Relaxed structures: P63/mmc Ti2AlN(0001) on Pca21 HfO2(100)

10 cells of Ti2AlN(0001) on 3 of HfO2(100), with [1-100] along [001]; the film is strained by +1.1% and −2.2% in the plane and +0.4% along its normal. The learned potential PET-MAD placed the film on the substrate, for up to three pairs of terminations. DFT then relaxed up to 6 Å on each side of the interface, with the rest of the substrate held and the rest of the film rigid, and the same atoms of each slab alone.

The interface (20 Al, 42 Hf, 20 N, 84 O and 40 Ti atoms), relaxed in r2SCAN+rVV10:
206
Lattice="0 5.0371 0 -15.0441 0 0 0 0 44.8" pbc="T T F"
O -15.03 3.817 7.064
O -10.015 3.817 7.064
O -5 3.817 7.064
O -12.581 1.127 7.249
O -7.566 1.127 7.249
O -2.552 1.127 7.249
Hf -13.841 2.534 7.998
Hf -8.826 2.534 7.998
Hf -3.812 2.534 7.998
Hf -11.252 4.989 8.18
Hf -6.237 4.989 8.18
Hf -1.223 4.989 8.18
O -12.324 3.434 8.866
O -7.309 3.434 8.866
O -2.295 3.434 8.866
O -14.961 1.286 9.115
O -9.947 1.286 9.115
O -4.932 1.286 9.115
O -14.935 3.794 9.653
O -9.92 3.794 9.653
O -4.905 3.794 9.653
O -12.306 0.844 9.992
O -7.291 0.844 9.992
O -2.277 0.844 9.992
Hf -11.226 2.518 10.588
Hf -6.211 2.518 10.588
Hf -1.196 2.518 10.588
Hf -13.865 5.009 10.914
Hf -8.851 5.009 10.914
Hf -3.836 5.009 10.914
O -12.864 3.27 11.485
O -7.85 3.27 11.485
O -2.835 3.27 11.485
O -10.213 1.26 11.905
O -5.198 1.26 11.905
O -0.183 1.26 11.905
O -10.221 3.772 12.212
O -5.206 3.772 12.212
O -0.191 3.772 12.212
O -12.898 0.694 12.7
O -7.884 0.694 12.7
O -2.869 0.694 12.7
Hf -13.879 2.522 13.218
Hf -8.864 2.522 13.218
Hf -3.85 2.522 13.218
Hf -11.194 0.003 13.559
Hf -6.18 0.003 13.559
Hf -1.165 0.003 13.559
O -12.175 3.213 14.078
O -7.16 3.213 14.078
O -2.146 3.213 14.078
O -14.841 1.261 14.615
O -9.826 1.261 14.615
O -4.812 1.261 14.615
O -14.841 3.779 14.774
O -9.826 3.779 14.774
O -4.812 3.779 14.774
O -12.175 0.694 15.311
O -7.16 0.694 15.311
O -2.146 0.694 15.311
Hf -11.194 2.522 15.829
Hf -6.18 2.522 15.829
Hf -1.165 2.522 15.829
Hf -13.879 0.003 16.171
Hf -8.864 0.003 16.171
Hf -3.85 0.003 16.171
O -12.898 3.213 16.689
O -7.884 3.213 16.689
O -2.869 3.213 16.689
O -10.232 1.261 17.226
O -5.218 1.261 17.226
O -0.203 1.261 17.226
O -10.232 3.779 17.385
O -5.218 3.779 17.385
O -0.203 3.779 17.385
O -12.898 0.694 17.922
O -7.884 0.694 17.922
O -2.869 0.694 17.922
Hf -13.879 2.522 18.441
Hf -8.864 2.522 18.441
Hf -3.85 2.522 18.441
Hf -11.194 0.003 18.782
Hf -6.18 0.003 18.782
Hf -1.165 0.003 18.782
O -12.175 3.213 19.3
O -7.16 3.213 19.3
O -2.146 3.213 19.3
O -14.833 1.25 19.814
O -4.794 1.215 19.804
O -9.836 1.277 19.841
O -4.83 3.709 20.04
O -14.809 3.761 20.027
O -9.799 3.79 20.003
O -7.207 0.767 20.427
O -12.191 0.748 20.53
O -2.138 0.689 20.51
Hf -1.158 2.517 21.049
Hf -11.167 2.519 21.072
Hf -6.202 2.462 21.089
Hf -13.867 0.008 21.404
Hf -8.875 0.086 21.397
Hf -3.818 4.951 21.376
O -2.759 3.193 22.064
O -7.586 3.624 22.148
O -12.613 3.482 22.172
O -5.156 1.174 22.328
O -0.186 1.26 22.373
O -10.26 1.209 22.499
O -10.075 3.726 22.524
O -0.119 3.777 22.65
O -5.124 3.677 22.737
O -7.696 1.141 22.836
O -2.836 0.668 23.016
O -12.944 0.852 23.134
Hf -3.905 2.28 23.652
Hf -8.704 2.642 23.726
Hf -11.411 4.761 23.705
Hf -6.462 4.9 23.807
Hf -1.124 0.114 23.891
Hf -14.058 2.424 23.855
O -12.646 3.579 25.044
O -5.078 1.041 25.055
O -9.93 3.519 25.172
O -11.194 0.984 25.276
O -3.624 3.499 25.259
O -2.276 1.02 25.376
Ti -8.132 4.315 26.225
Ti -0.602 1.816 26.296
Ti -6.702 1.833 26.362
Ti -14.228 4.355 26.419
Ti -12.678 1.895 26.507
Ti -9.738 1.866 26.497
Ti -11.218 4.351 26.542
Ti -5.145 4.411 26.483
Ti -3.666 1.832 26.562
Ti -2.21 4.37 26.566
N -9.674 0.147 27.588
N -12.712 0.178 27.633
N -6.688 0.178 27.571
N -0.657 0.174 27.617
N -14.202 2.701 27.624
N -8.183 2.696 27.556
N -5.199 2.692 27.605
N -3.68 0.153 27.704
N -11.197 2.671 27.687
N -2.152 2.662 27.652
Ti -8.175 0.998 28.723
Ti -6.697 3.528 28.726
Ti -14.203 1.008 28.766
Ti -11.192 1.008 28.814
Ti -5.202 1.01 28.796
Ti -2.138 1.006 28.805
Ti -12.709 3.53 28.811
Ti -9.657 3.528 28.766
Ti -3.689 3.524 28.829
Ti -0.645 3.512 28.774
Al -12.697 1.817 31.029
Al -9.688 1.817 31.029
Al -6.679 1.817 31.029
Al -3.671 1.817 31.029
Al -0.662 1.817 31.029
Al -14.201 4.336 31.029
Al -11.193 4.336 31.029
Al -8.184 4.336 31.029
Al -5.175 4.336 31.029
Al -2.166 4.336 31.029
Ti -14.203 0.988 33.24
Ti -11.194 0.988 33.24
Ti -8.185 0.988 33.24
Ti -5.176 0.988 33.24
Ti -2.167 0.988 33.24
Ti -12.698 3.507 33.24
Ti -9.69 3.507 33.24
Ti -6.681 3.507 33.24
Ti -3.672 3.507 33.24
Ti -0.663 3.507 33.24
N -12.698 0.154 34.41
N -9.689 0.154 34.41
N -6.68 0.154 34.41
N -3.671 0.154 34.41
N -0.662 0.154 34.41
N -14.202 2.672 34.41
N -11.193 2.672 34.41
N -8.184 2.672 34.41
N -5.176 2.672 34.41
N -2.167 2.672 34.41
Ti -12.697 1.839 35.584
Ti -9.688 1.839 35.584
Ti -6.679 1.839 35.584
Ti -3.671 1.839 35.584
Ti -0.662 1.839 35.584
Ti -14.201 4.358 35.584
Ti -11.193 4.358 35.584
Ti -8.184 4.358 35.584
Ti -5.175 4.358 35.584
Ti -2.166 4.358 35.584
Al -14.2 1.019 37.818
Al -11.191 1.019 37.818
Al -8.182 1.019 37.818
Al -5.173 1.019 37.818
Al -2.165 1.019 37.818
Al -12.695 3.538 37.818
Al -9.687 3.538 37.818
Al -6.678 3.538 37.818
Al -3.669 3.538 37.818
Al -0.66 3.538 37.818

The strained slab of P63/mmc Ti2AlN(0001) alone (20 Al, 20 N and 40 Ti atoms), relaxed in r2SCAN+rVV10:
80
Lattice="0 5.0371 0 -15.0441 0 0 0 0 25.6" pbc="T T F"
Ti -12.445 1.958 7.127
Ti -9.436 1.958 7.127
Ti -6.427 1.958 7.127
Ti -3.419 1.958 7.127
Ti -0.41 1.958 7.127
Ti -13.95 4.477 7.127
Ti -10.941 4.477 7.127
Ti -7.932 4.477 7.127
Ti -4.923 4.477 7.127
Ti -1.914 4.477 7.127
N -12.445 0.274 8.266
N -9.436 0.274 8.266
N -6.427 0.274 8.266
N -3.419 0.274 8.266
N -0.41 0.274 8.266
N -13.95 2.793 8.266
N -10.941 2.793 8.266
N -7.932 2.793 8.266
N -4.923 2.793 8.266
N -1.914 2.793 8.266
Ti -13.95 1.111 9.436
Ti -10.941 1.111 9.436
Ti -7.932 1.111 9.436
Ti -4.923 1.111 9.436
Ti -1.914 1.111 9.436
Ti -12.445 3.63 9.436
Ti -9.436 3.63 9.436
Ti -6.428 3.63 9.436
Ti -3.419 3.63 9.436
Ti -0.41 3.63 9.436
Al -12.445 1.93 11.681
Al -9.436 1.93 11.681
Al -6.428 1.93 11.681
Al -3.419 1.93 11.681
Al -0.41 1.93 11.681
Al -13.95 4.449 11.681
Al -10.941 4.449 11.681
Al -7.932 4.449 11.681
Al -4.923 4.449 11.681
Al -1.914 4.449 11.681
Ti -13.951 1.101 13.891
Ti -10.942 1.101 13.891
Ti -7.933 1.101 13.891
Ti -4.925 1.101 13.891
Ti -1.916 1.101 13.891
Ti -12.447 3.619 13.891
Ti -9.438 3.619 13.891
Ti -6.429 3.619 13.891
Ti -3.42 3.619 13.891
Ti -0.411 3.619 13.891
N -12.446 0.266 15.061
N -9.437 0.266 15.061
N -6.428 0.266 15.061
N -3.42 0.266 15.061
N -0.411 0.266 15.061
N -13.95 2.785 15.061
N -10.942 2.785 15.061
N -7.933 2.785 15.061
N -4.924 2.785 15.061
N -1.915 2.785 15.061
Ti -12.445 1.952 16.236
Ti -9.437 1.952 16.236
Ti -6.428 1.952 16.236
Ti -3.419 1.952 16.236
Ti -0.41 1.952 16.236
Ti -13.95 4.47 16.236
Ti -10.941 4.47 16.236
Ti -7.932 4.47 16.236
Ti -4.923 4.47 16.236
Ti -1.914 4.47 16.236
Al -13.948 1.132 18.469
Al -10.939 1.132 18.469
Al -7.93 1.132 18.469
Al -4.922 1.132 18.469
Al -1.913 1.132 18.469
Al -12.444 3.65 18.469
Al -9.435 3.65 18.469
Al -6.426 3.65 18.469
Al -3.417 3.65 18.469
Al -0.408 3.65 18.469
